Relaxed structures: F-43m ZnSe(110) on P21/c Ca3WO6(001)

3 cells of ZnSe(110) on 2 of Ca3WO6(001), with [001] along [100]; the film is strained by −2.2% and −2.9% in the plane and +1.9% along its normal. The learned potential PET-MAD placed the film on the substrate, for up to three pairs of terminations. DFT then relaxed up to 6 Å on each side of the interface, with the rest of the substrate held and the rest of the film rigid, and the same atoms of each slab alone.

The interface (30 Ca, 60 O, 30 Se, 10 W and 30 Zn atoms), relaxed in r2SCAN+rVV10:
160
Lattice="5.5181 0 0 0 11.6228 0 0 0 53.76" pbc="T T F"
O 0.948 4.418 7.193
O 0.948 10.23 7.193
O 1.636 1.131 7.723
O 1.636 6.942 7.723
Ca 2.792 3.073 7.762
Ca 2.792 8.884 7.762
W 0.288 5.799 8.161
W 0.288 11.61 8.161
O 4.601 1.487 8.355
O 4.601 7.299 8.355
O 4.194 4.713 8.468
O 4.194 10.525 8.468
Ca 3.065 0.414 9.822
O 0.895 5.412 9.832
Ca 3.065 6.225 9.822
O 0.895 11.223 9.832
Ca 5.452 3.156 9.882
Ca 5.452 8.967 9.882
O 2.243 2.666 10.067
O 2.243 8.477 10.067
O 4.402 1.844 11.442
O 3.798 4.499 11.361
O 4.402 7.655 11.442
O 3.798 10.31 11.361
W 2.839 2.919 11.877
W 2.839 8.73 11.877
Ca 0.091 5.791 11.951
Ca 0.091 11.603 11.951
O 1.284 3.922 12.298
O 1.284 9.733 12.298
O 1.936 1.302 12.46
O 1.936 7.113 12.46
O 3.485 3.217 13.689
O 3.485 9.028 13.689
Ca 0.178 2.558 13.837
Ca 0.178 8.369 13.837
Ca 2.752 5.464 13.934
Ca 2.752 11.275 13.934
O 4.964 0.311 14.082
O 4.964 6.122 14.082
O 0.994 4.208 15.311
O 0.994 10.019 15.311
O 1.647 1.016 15.473
O 1.647 6.827 15.473
W 0.073 0 15.877
Ca 2.833 2.906 15.877
W 0.073 5.811 15.877
Ca 2.833 8.717 15.877
O 4.019 4.796 16.282
O 4.019 10.607 16.282
O 4.671 1.604 16.444
O 4.671 7.415 16.444
O 0.702 5.5 17.672
O 0.702 11.312 17.672
Ca 2.913 0.348 17.821
Ca 2.913 6.159 17.821
Ca 5.487 3.253 17.917
Ca 5.487 9.065 17.917
O 2.18 2.595 18.066
O 2.18 8.406 18.066
O 3.729 4.51 19.294
O 3.729 10.321 19.294
O 4.381 1.89 19.457
O 4.381 7.701 19.457
Ca 0.049 0 19.861
W 2.808 2.906 19.861
Ca 0.049 5.811 19.861
W 2.808 8.717 19.861
O 1.235 3.922 20.265
O 1.235 9.733 20.265
O 1.887 1.302 20.427
O 1.887 7.113 20.427
O 3.442 3.2 21.648
O 3.418 9.044 21.67
Ca 0.122 2.544 21.777
Ca 2.715 5.464 21.834
Ca 0.124 8.375 21.796
Ca 2.694 11.284 21.908
O 4.899 6.14 21.995
O 4.935 0.282 22.092
O 0.981 4.22 23.144
O 0.891 9.962 23.346
O 1.615 6.846 23.391
O 1.606 1.014 23.498
Ca 2.751 2.942 23.836
W 0.046 5.795 23.783
W 0.01 0.003 23.926
Ca 2.804 8.746 23.904
O 4.013 4.734 24.17
O 4.611 7.39 24.366
O 3.938 10.648 24.365
O 4.611 1.619 24.473
O 0.671 5.439 25.493
Ca 2.768 6.116 25.452
O 0.724 11.262 25.62
Ca 2.758 0.557 25.681
Ca 0.134 9.006 25.678
Ca 5.458 3.333 25.843
O 2.098 2.804 26.082
O 2.109 8.149 26.133
Zn 2.655 3.404 27.83
Zn 2.603 7.73 27.939
Se 3.965 5.505 27.961
Se 4.324 1.611 28.099
Se 4.268 9.454 28.181
Zn 3.135 11.362 28.88
Se 1.381 3.623 29.988
Zn 5.333 5.499 29.956
Se 1.364 7.394 30.037
Zn 5.48 1.742 30.221
Zn 5.49 9.302 30.239
Se 1.307 11.34 30.312
Zn 2.631 3.634 32.101
Se 4.147 5.51 32.119
Zn 2.648 7.397 32.12
Se 4.091 1.689 32.192
Se 4.09 9.35 32.203
Zn 2.742 11.331 32.255
Zn 5.441 1.641 34.2
Se 1.35 3.578 34.2
Zn 5.441 5.515 34.2
Se 1.35 7.452 34.2
Zn 5.441 9.389 34.2
Se 1.35 11.326 34.2
Se 4.109 1.641 36.235
Zn 2.682 3.578 36.235
Se 4.109 5.515 36.235
Zn 2.682 7.452 36.235
Se 4.109 9.389 36.235
Zn 2.682 11.326 36.235
Zn 5.441 1.641 38.269
Se 1.35 3.578 38.269
Zn 5.441 5.515 38.269
Se 1.35 7.452 38.269
Zn 5.441 9.389 38.269
Se 1.35 11.326 38.269
Se 4.109 1.641 40.303
Zn 2.682 3.578 40.303
Se 4.109 5.515 40.303
Zn 2.682 7.452 40.303
Se 4.109 9.389 40.303
Zn 2.682 11.326 40.303
Zn 5.456 1.646 42.304
Zn 5.456 5.52 42.304
Zn 5.456 9.394 42.304
Se 1.372 3.583 42.359
Se 1.372 7.457 42.359
Se 1.372 11.331 42.359
Se 4.101 1.649 44.327
Se 4.101 5.523 44.327
Se 4.101 9.397 44.327
Zn 2.658 3.586 44.465
Zn 2.658 7.461 44.465
Zn 2.658 11.335 44.465
Zn 0.335 1.649 45.925
Zn 0.335 5.523 45.925
Zn 0.335 9.397 45.925
Se 1.49 3.586 46.589
Se 1.49 7.46 46.589
Se 1.49 11.334 46.589

The strained slab of F-43m ZnSe(110) alone (30 Se and 30 Zn atoms), relaxed in r2SCAN+rVV10:
60
Lattice="5.5181 0 0 0 11.6228 0 0 0 32" pbc="T T F"
Se 4.247 1.641 6.663
Se 4.247 5.515 6.663
Se 4.247 9.389 6.663
Zn 3.092 3.578 7.327
Zn 3.092 7.453 7.327
Zn 3.092 11.327 7.327
Zn 5.415 1.641 8.786
Zn 5.415 5.516 8.786
Zn 5.415 9.39 8.786
Se 1.341 3.578 8.925
Se 1.341 7.452 8.925
Se 1.341 11.327 8.925
Se 4.131 1.638 10.894
Zn 2.696 3.575 10.946
Se 4.131 5.512 10.894
Zn 2.696 7.449 10.946
Se 4.131 9.386 10.894
Zn 2.696 11.324 10.946
Zn 5.44 1.633 12.949
Se 1.349 3.57 12.949
Zn 5.44 5.507 12.949
Se 1.349 7.444 12.949
Zn 5.44 9.381 12.949
Se 1.349 11.318 12.949
Se 4.108 1.633 14.983
Zn 2.681 3.57 14.983
Se 4.108 5.507 14.983
Zn 2.681 7.444 14.983
Se 4.108 9.381 14.983
Zn 2.681 11.318 14.983
Zn 5.44 1.633 17.017
Se 1.349 3.57 17.017
Zn 5.44 5.507 17.017
Se 1.349 7.444 17.017
Zn 5.44 9.381 17.017
Se 1.349 11.318 17.017
Se 4.108 1.633 19.052
Zn 2.681 3.57 19.052
Se 4.108 5.507 19.052
Zn 2.681 7.444 19.052
Se 4.108 9.381 19.052
Zn 2.681 11.318 19.052
Zn 5.455 1.638 21.053
Se 1.371 3.575 21.107
Zn 5.455 5.512 21.053
Se 1.371 7.449 21.107
Zn 5.455 9.387 21.053
Se 1.371 11.323 21.107
Se 4.1 1.641 23.075
Se 4.1 5.515 23.075
Se 4.1 9.39 23.075
Zn 2.657 3.578 23.213
Zn 2.657 7.453 23.213
Zn 2.657 11.327 23.213
Zn 0.334 1.641 24.673
Zn 0.334 5.515 24.673
Zn 0.334 9.389 24.673
Se 1.489 3.578 25.337
Se 1.489 7.452 25.337
Se 1.489 11.326 25.337

The interface (30 Ca, 60 O, 30 Se, 10 W and 30 Zn atoms), relaxed in r2SCAN+rVV10:
160
Lattice="5.5181 0 0 0 11.6228 0 0 0 53.76" pbc="T T F"
O 0.672 5.48 7.35
O 0.672 11.291 7.35
Ca 2.68 0.311 7.691
O 2.389 2.595 7.672
Ca 0.253 3.37 7.715
Ca 2.68 6.123 7.691
O 2.389 8.407 7.672
Ca 0.253 9.181 7.715
O 3.769 4.553 8.966
O 3.769 10.365 8.966
O 4.558 1.985 9.149
O 4.558 7.796 9.149
Ca 0.073 0.022 9.478
W 2.929 2.909 9.472
Ca 0.073 5.834 9.478
W 2.929 8.72 9.472
O 1.299 3.881 9.855
O 1.299 9.692 9.855
O 2.031 1.234 9.955
O 2.031 7.046 9.955
O 3.476 3.202 11.301
O 3.476 9.013 11.301
Ca 0.183 2.562 11.427
Ca 0.183 8.374 11.427
Ca 2.757 5.456 11.525
Ca 2.757 11.267 11.525
O 4.964 0.319 11.685
O 4.964 6.131 11.685
O 0.994 4.208 12.902
O 0.994 10.019 12.902
O 1.647 1.016 13.065
O 1.647 6.827 13.065
W 0.073 0 13.469
Ca 2.833 2.906 13.469
W 0.073 5.811 13.469
Ca 2.833 8.717 13.469
O 4.019 4.796 13.873
O 4.019 10.607 13.873
O 4.671 1.604 14.035
O 4.671 7.415 14.035
O 0.702 5.5 15.264
O 0.702 11.312 15.264
Ca 2.913 0.348 15.412
Ca 2.913 6.159 15.412
Ca 5.487 3.253 15.509
Ca 5.487 9.065 15.509
O 2.18 2.595 15.658
O 2.18 8.406 15.658
O 3.729 4.51 16.886
O 3.729 10.321 16.886
O 4.381 1.89 17.048
O 4.381 7.701 17.048
Ca 0.049 0 17.453
W 2.808 2.906 17.453
Ca 0.049 5.811 17.453
W 2.808 8.717 17.453
O 1.235 3.922 17.857
O 1.235 9.733 17.857
O 1.887 1.302 18.019
O 1.887 7.113 18.019
O 3.436 3.217 19.247
O 3.436 9.028 19.247
Ca 0.129 2.558 19.396
Ca 0.129 8.369 19.396
Ca 2.703 5.464 19.492
Ca 2.703 11.275 19.492
O 4.915 0.311 19.641
O 4.915 6.122 19.641
O 0.945 4.208 20.87
O 0.945 10.019 20.87
O 1.599 1.017 20.988
O 1.584 6.843 21.023
Ca 2.795 2.88 21.387
W 0.014 5.818 21.443
Ca 2.759 8.716 21.383
W 0.062 0.022 21.456
O 3.962 4.772 21.825
O 4.55 7.423 21.912
O 4.006 10.566 21.863
O 4.618 1.589 21.99
O 0.592 5.63 23.231
Ca 5.325 9.074 23.337
O 0.686 11.344 23.262
Ca 3.021 0.247 23.446
Ca 2.865 6.111 23.384
O 2.018 2.416 23.517
Ca 5.409 3.319 23.489
O 1.989 8.546 23.655
O 3.794 4.433 24.694
O 4.219 7.57 24.75
O 4.205 1.809 24.875
O 3.952 10.149 24.878
W 2.669 2.982 25.131
W 2.777 8.688 25.289
O 1.268 4.119 25.391
Ca 0.161 0.143 25.662
Ca 5.473 5.923 25.705
O 1.952 7.151 26.058
O 1.723 9.901 26.249
O 1.9 1.727 26.293
Se 3.893 4.279 27.776
Se 4.268 8.228 27.832
Zn 2.683 6.415 27.87
Se 4.148 0.343 28.064
Zn 2.621 2.163 28.111
Zn 2.664 10.091 28.054
Zn 5.223 4.298 29.827
Se 1.218 6.219 29.837
Se 1.187 2.378 30.001
Zn 5.343 8.183 30.012
Se 1.294 10.079 30.029
Zn 5.364 0.374 30.101
Zn 2.51 6.2 31.94
Zn 2.565 2.399 32.002
Se 4.017 4.315 31.965
Se 3.991 8.123 32.009
Zn 2.613 10.085 32.046
Se 3.976 0.434 32.059
Zn 5.332 0.416 34.037
Se 1.241 2.353 34.037
Zn 5.332 4.29 34.037
Se 1.241 6.228 34.037
Zn 5.332 8.165 34.037
Se 1.241 10.102 34.037
Se 4 0.416 36.072
Zn 2.572 2.353 36.072
Se 4 4.29 36.072
Zn 2.572 6.228 36.072
Se 4 8.165 36.072
Zn 2.572 10.102 36.072
Zn 5.332 0.416 38.106
Se 1.241 2.353 38.106
Zn 5.332 4.29 38.106
Se 1.241 6.228 38.106
Zn 5.332 8.165 38.106
Se 1.241 10.102 38.106
Se 4 0.416 40.14
Zn 2.572 2.353 40.14
Se 4 4.29 40.14
Zn 2.572 6.228 40.14
Se 4 8.165 40.14
Zn 2.572 10.102 40.14
Zn 5.346 0.422 42.141
Zn 5.346 4.296 42.141
Zn 5.346 8.17 42.141
Se 1.263 2.358 42.196
Se 1.263 6.232 42.196
Se 1.263 10.107 42.196
Se 3.992 0.425 44.164
Se 3.992 4.299 44.164
Se 3.992 8.173 44.164
Zn 2.548 2.362 44.301
Zn 2.548 6.236 44.301
Zn 2.548 10.111 44.301
Zn 0.226 0.424 45.761
Zn 0.226 4.299 45.761
Zn 0.226 8.173 45.761
Se 1.381 2.361 46.426
Se 1.381 6.236 46.426
Se 1.381 10.11 46.426
